Relaxed crystal structures

LaAsSe (Pnma), relaxed in PBE:
{"group": "Pnma", "cell": {"a": 7.604, "b": 4.042, "c": 10.059}, "sites": [["La", "4c", 0.2065, 0.25, 0.3443], ["Se", "4c", 0.0969, 0.25, 0.6574], ["As", "4c", 0.0921, 0.25, 0.0403]]}

LaPSe (Pnma), relaxed in PBE:
{"group": "Pnma", "cell": {"a": 7.609, "b": 3.913, "c": 9.805}, "sites": [["La", "4c", 0.2111, 0.25, 0.3433], ["Se", "4c", 0.0963, 0.25, 0.6543], ["P", "4c", 0.0789, 0.25, 0.0373]]}

YAsSe (Pnma), relaxed in PBE:
{"group": "Pnma", "cell": {"a": 7.252, "b": 3.886, "c": 9.646}, "sites": [["Y", "4c", 0.2156, 0.25, 0.3399], ["Se", "4c", 0.087, 0.25, 0.6537], ["As", "4c", 0.1013, 0.25, 0.0405]]}

BaSbBr (Pnma), relaxed in PBE:
{"group": "Pnma", "cell": {"a": 8.567, "b": 4.371, "c": 11.959}, "sites": [["Ba", "4c", 0.2333, 0.25, 0.3239], ["Br", "4c", 0.0606, 0.25, 0.6651], ["Sb", "4c", 0.101, 0.25, 0.0347]]}

SrAsBr (Pnma), relaxed in PBE:
{"group": "Pnma", "cell": {"a": 8.099, "b": 4.008, "c": 10.476}, "sites": [["Sr", "4c", 0.2319, 0.25, 0.3336], ["Br", "4c", 0.0708, 0.25, 0.6492], ["As", "4c", 0.0893, 0.25, 0.0359]]}
